Relaxed point defects in GeAsSe (Pnna)

Each is one defect in a periodic cell, named by the atoms that it adds and removes. Nearby atoms may have rearranged, and its site needn't be the most stable one. Unless it was free, the lattice is the bulk crystal's, which may come from another functional.

One interstitial Fe atom (As16FeGe16Se16, charge -2), loosely relaxed in r2SCAN+rVV10:
49
Lattice="10.1707 0 0 0 10.1881 0 0 0 11.9069" pbc="T T T"
As 4.502 4.535 0.96
As 2.885 6.342 0.977
Fe 2.081 4.186 1.218
Se 0.415 8.796 1.303
Se 7.167 1.521 1.437
Se 2.435 1.776 1.4
As 9.794 4.045 1.407
As 8.187 5.916 1.401
Se 5.434 8.633 1.367
Ge 6.219 5.105 2.801
Ge 1.294 0.212 2.851
Ge 3.856 7.623 2.859
Ge 9.257 7.594 2.878
Ge 8.652 2.54 2.986
Ge 6.309 10.118 2.977
Ge 3.876 2.74 3.252
Ge 1.412 4.709 3.279
As 8.099 9.174 4.392
As 2.869 9.267 4.399
As 9.721 0.89 4.477
Se 7.201 3.666 4.489
Se 0.466 6.502 4.513
Se 5.243 6.525 4.471
As 4.666 0.708 4.641
Se 2.048 3.155 4.942
Se 7.969 6.602 7.187
As 5.575 9.358 7.32
Se 9.878 3.511 7.43
Se 2.873 6.468 7.403
As 7.307 0.944 7.459
Se 4.593 3.465 7.478
As 0.492 9.337 7.505
As 2.172 0.977 7.566
Ge 8.86 5.14 8.798
Ge 6.506 7.607 8.835
Ge 6.187 2.529 8.982
Ge 1.533 7.662 8.962
Ge 3.917 10.172 8.997
Ge 3.759 5.027 9.084
Ge 8.921 10.16 9.072
Ge 1.057 2.538 9.153
As 7.259 4.207 10.419
As 0.257 6.144 10.419
As 5.535 5.947 10.518
Se 3.1 8.547 10.524
Se 8.017 8.528 10.493
Se 4.86 1.443 10.614
Se 9.751 1.499 10.687
As 1.924 4.318 10.71

One interstitial Fe atom (As16FeGe16Se16, charge -4), loosely relaxed in r2SCAN+rVV10:
49
Lattice="10.1707 0 0 0 10.1881 0 0 0 11.9069" pbc="T T T"
As 4.525 4.535 0.926
As 2.901 6.324 0.941
Fe 2.142 4.143 1.155
As 9.74 4.156 1.344
As 8.12 6.048 1.293
Se 7.019 1.563 1.398
Se 2.406 1.765 1.435
Se 5.356 8.67 1.36
Se 0.375 8.904 1.367
Ge 6.246 5.128 2.749
Ge 3.798 7.628 2.846
Ge 8.715 2.459 2.903
Ge 9.219 7.614 2.853
Ge 1.221 0.274 3.019
Ge 6.262 10.146 2.969
Ge 1.29 4.675 3.17
Ge 3.811 2.773 3.291
Se 7.236 3.693 4.393
Se 5.194 6.497 4.425
As 7.998 9.101 4.395
As 2.855 9.246 4.443
Se 0.458 6.512 4.452
As 4.633 0.724 4.656
As 9.591 0.776 4.703
Se 1.893 3.119 4.897
Se 8.062 6.577 7.241
As 0.519 9.443 7.187
As 5.581 9.333 7.321
As 7.262 0.97 7.406
Se 9.878 3.529 7.431
As 2.25 0.969 7.46
Se 4.631 3.577 7.451
Se 2.791 6.534 7.481
Ge 6.559 7.608 8.837
Ge 6.16 2.538 8.947
Ge 8.931 5.118 8.898
Ge 8.981 10.147 8.877
Ge 3.895 10.116 8.999
Ge 1.132 2.495 9.057
Ge 3.756 5.091 9.085
Ge 1.389 7.767 9.076
As 7.245 4.17 10.411
Se 8.103 8.563 10.425
As 5.57 5.964 10.522
Se 9.831 1.416 10.566
Se 4.823 1.469 10.578
As 0.34 5.982 10.561
Se 3.221 8.479 10.59
As 2.01 4.205 10.681

One interstitial Fe atom (As16FeGe16Se16, charge -3, atomic moments summing to 1.2 μB), loosely relaxed in r2SCAN+rVV10:
49
Lattice="10.1707 0 0 0 10.1881 0 0 0 11.9069" pbc="T T T"
As 4.659 4.435 0.929
As 2.975 6.244 0.985
Fe 2.171 4.111 1.118
Se 0.359 8.801 1.274
Se 7.122 1.499 1.445
Se 2.481 1.686 1.357
As 8.163 5.914 1.42
Se 5.407 8.611 1.401
As 9.769 4.054 1.565
Ge 1.287 0.166 2.839
Ge 6.233 5.082 2.828
Ge 3.846 7.584 2.905
Ge 9.236 7.595 2.882
Ge 8.583 2.496 3.037
Ge 6.259 10.119 2.998
Ge 3.827 2.76 3.233
Ge 1.367 4.734 3.188
As 2.843 9.242 4.432
As 8.066 9.159 4.396
As 9.699 0.85 4.483
Se 7.145 3.639 4.546
Se 5.265 6.501 4.509
Se 0.517 6.57 4.468
As 4.601 0.743 4.635
Se 1.956 3.156 4.878
Se 8.066 6.707 7.21
As 5.607 9.411 7.309
Se 9.826 3.534 7.39
Se 2.916 6.512 7.442
As 2.136 0.929 7.496
As 7.333 0.988 7.455
Se 4.659 3.574 7.459
As 0.448 9.293 7.504
Ge 8.888 5.184 8.795
Ge 6.449 7.59 8.84
Ge 3.911 0.014 8.953
Ge 6.204 2.564 8.963
Ge 1.539 7.672 8.987
Ge 1.076 2.546 9.054
Ge 3.809 5.064 9.129
Ge 8.9 10.158 9.088
As 7.322 4.199 10.416
As 0.297 6.128 10.432
Se 3.087 8.617 10.53
Se 7.928 8.585 10.522
Se 4.795 1.527 10.57
Se 9.828 1.481 10.653
As 1.953 4.299 10.68
As 5.577 5.897 10.662

One interstitial Fe atom (As16FeGe16Se16, charge -1, atomic moments summing to 1.3 μB), loosely relaxed in r2SCAN+rVV10:
49
Lattice="10.1707 0 0 0 10.1881 0 0 0 11.9069" pbc="T T T"
As 3.146 6.159 1.046
Fe 1.976 4.186 1.1
As 4.623 4.222 1.302
Se 5.441 8.607 1.338
Se 0.423 8.73 1.297
Se 7.199 1.48 1.415
Se 2.3 1.741 1.357
As 9.631 4.071 1.469
As 8.114 5.967 1.463
Ge 1.244 0.153 2.847
Ge 3.905 7.622 2.901
Ge 9.254 7.608 2.911
Ge 6.354 10.071 2.928
Ge 8.579 2.526 3.029
Ge 6.278 5.159 2.955
Ge 3.851 2.562 3.095
Ge 1.341 4.772 3.181
As 8.104 9.192 4.428
As 2.889 9.302 4.391
As 9.718 0.897 4.488
Se 0.479 6.52 4.519
As 4.721 0.728 4.579
Se 7.163 3.63 4.578
Se 5.339 6.656 4.557
Se 2.311 3.36 4.818
Se 7.937 6.607 7.21
Se 2.871 6.549 7.344
Se 4.646 3.469 7.429
Se 9.846 3.49 7.352
As 5.529 9.34 7.43
As 2.168 0.947 7.547
As 7.266 0.93 7.51
As 0.453 9.343 7.478
Ge 8.86 5.104 8.772
Ge 6.57 7.641 8.884
Ge 1.501 7.672 8.929
Ge 6.153 2.538 9.018
Ge 3.787 5.069 8.958
Ge 3.867 0.007 9.072
Ge 1.037 2.539 9.076
Ge 8.929 10.186 9.086
As 7.228 4.244 10.422
As 5.52 6.006 10.429
As 0.287 6.101 10.37
Se 8.042 8.558 10.536
As 1.98 4.317 10.561
Se 2.99 8.581 10.554
Se 4.774 1.513 10.657
Se 9.763 1.546 10.676

One interstitial Fe atom (As16FeGe16Se16, charge +1, atomic moments summing to 2.9 μB), relaxed in r2SCAN+rVV10:
49
Lattice="10.1707 0 0 0 10.1881 0 0 0 11.9069" pbc="T T T"
Fe 4.705 0.957 1.102
Se 2.266 1.518 1.27
Se 7.284 1.487 1.266
Se 0.435 8.554 1.324
Se 5.345 8.631 1.273
As 4.698 4.291 1.535
As 8.101 5.925 1.524
As 2.909 5.958 1.539
As 9.786 4.15 1.562
Ge 6.41 10.086 2.85
Ge 1.289 10.167 2.826
Ge 3.735 2.536 2.958
Ge 8.618 2.538 2.997
Ge 3.958 7.63 2.999
Ge 9.197 7.583 2.974
Ge 6.38 5.139 3.122
Ge 1.284 5.026 3.171
As 4.719 0.815 4.45
As 9.768 0.873 4.399
As 8.088 9.236 4.424
As 2.915 9.295 4.455
Se 2.228 3.416 4.606
Se 7.202 3.51 4.625
Se 5.48 6.749 4.602
Se 0.368 6.596 4.673
Se 2.9 6.682 7.239
Se 4.73 3.488 7.304
Se 9.772 3.506 7.275
Se 7.936 6.699 7.255
As 2.129 0.932 7.498
As 7.25 0.919 7.545
As 0.387 9.351 7.499
As 5.488 9.365 7.512
Ge 8.867 5.122 8.74
Ge 3.791 5.108 8.751
Ge 1.486 7.659 8.888
Ge 6.554 7.67 8.934
Ge 1.02 2.58 8.953
Ge 6.173 2.595 8.972
Ge 3.776 0.021 9.085
Ge 8.905 0.013 9.139
As 0.353 6.029 10.322
As 2.084 4.295 10.356
As 7.203 4.303 10.395
As 5.437 6.009 10.35
Se 9.797 1.617 10.626
Se 4.562 1.724 10.576
Se 2.896 8.608 10.568
Se 7.977 8.605 10.603

One interstitial Fe atom (As16FeGe16Se16, charge +3, atomic moments summing to 4.4 μB), loosely relaxed in r2SCAN+rVV10:
49
Lattice="10.1707 0 0 0 10.1881 0 0 0 11.9069" pbc="T T T"
Fe 3.809 0.016 0.206
Se 7.231 1.592 1.322
Se 0.434 8.57 1.296
Se 5.386 8.667 1.302
Se 2.237 1.515 1.361
As 8.091 5.893 1.501
As 4.711 4.182 1.582
As 9.824 4.166 1.555
As 2.971 5.91 1.553
Ge 6.37 0.051 2.874
Ge 9.155 7.591 2.927
Ge 1.252 10.1 2.892
Ge 8.667 2.541 2.981
Ge 3.957 7.593 3.041
Ge 3.687 2.559 3.105
Ge 6.405 5.088 3.13
Ge 1.275 5.082 3.168
As 9.743 0.86 4.422
As 8.034 9.243 4.378
As 4.706 0.848 4.514
As 2.925 9.274 4.493
Se 2.135 3.44 4.637
Se 0.354 6.668 4.646
Se 5.546 6.764 4.576
Se 7.297 3.532 4.655
Se 4.688 3.477 7.297
Se 9.788 3.51 7.288
Se 2.911 6.727 7.289
Se 7.965 6.67 7.266
As 2.05 0.911 7.442
As 5.567 9.317 7.422
As 7.309 0.896 7.498
As 0.305 9.33 7.468
Ge 6.257 2.634 8.846
Ge 3.784 5.101 8.776
Ge 8.872 5.101 8.767
Ge 1.346 7.596 8.816
Ge 3.81 0.015 8.876
Ge 6.586 7.656 8.931
Ge 1.015 2.564 8.966
Ge 8.9 0.019 9.166
As 5.444 6.005 10.347
As 2.108 4.257 10.383
As 7.181 4.276 10.41
As 0.372 5.99 10.377
Se 4.563 1.652 10.487
Se 3.025 8.586 10.483
Se 7.961 8.618 10.62
Se 9.814 1.601 10.655
